Relaxed crystal structures

GdScO3 (Pnma), relaxed in r2SCAN:
{"group": "Pnma", "cell": {"a": 5.75, "b": 7.944, "c": 5.479}, "sites": [["Gd", "4c", 0.0609, 0.25, 0.4819], ["Sc", "4a", 0, 0, 0], ["O", "4c", 0.4498, 0.25, 0.6221], ["O", "8d", 0.1953, 0.5638, 0.6929]]}

Gd3AlO6 (Cmc21), relaxed in r2SCAN:
{"group": "Cmc2_1", "cell": {"a": 8.952, "b": 11.218, "c": 5.43}, "sites": [["Gd", "4a", 0, 0.1042, 0], ["Gd", "8b", 0.1923, 0.3938, 0.0432], ["Al", "4a", 0, 0.3062, 0.5801], ["O", "4a", 0, 0.2862, 0.2572], ["O", "4a", 0, 0.454, 0.7], ["O", "8b", 0.1518, 0.2393, 0.7399], ["O", "8b", 0.16, 0.0143, 0.2737]]}

Gd3YO6 (R-3), relaxed in r2SCAN:
{"group": "R-3", "cell": {"a": 9.727, "c": 11.405}, "sites": [["Gd", "18f", 0.0386, 0.2658, 0.2096], ["Y", "3a", 0, 0, 0], ["Y", "3b", 0, 0, 0.5], ["O", "18f", 0.0279, 0.1868, 0.8719], ["O", "18f", 0.0269, 0.2168, 0.4036]]}

Gd3YO6 (Ia-3), relaxed in r2SCAN:
{"group": "Ia-3", "cell": {"a": 10.753}, "sites": [["Gd", "24d", 0.9678, 0, 0.25], ["Y", "8b", 0.25, 0.25, 0.25], ["O", "48e", 0.3893, 0.1523, 0.3787]]}

Gd3ScO6 (Ia-3), relaxed in r2SCAN:
{"group": "Ia-3", "cell": {"a": 10.564}, "sites": [["Gd", "24d", 0.965, 0, 0.25], ["Sc", "8b", 0.25, 0.25, 0.25], ["O", "48e", 0.3843, 0.1586, 0.3763]]}
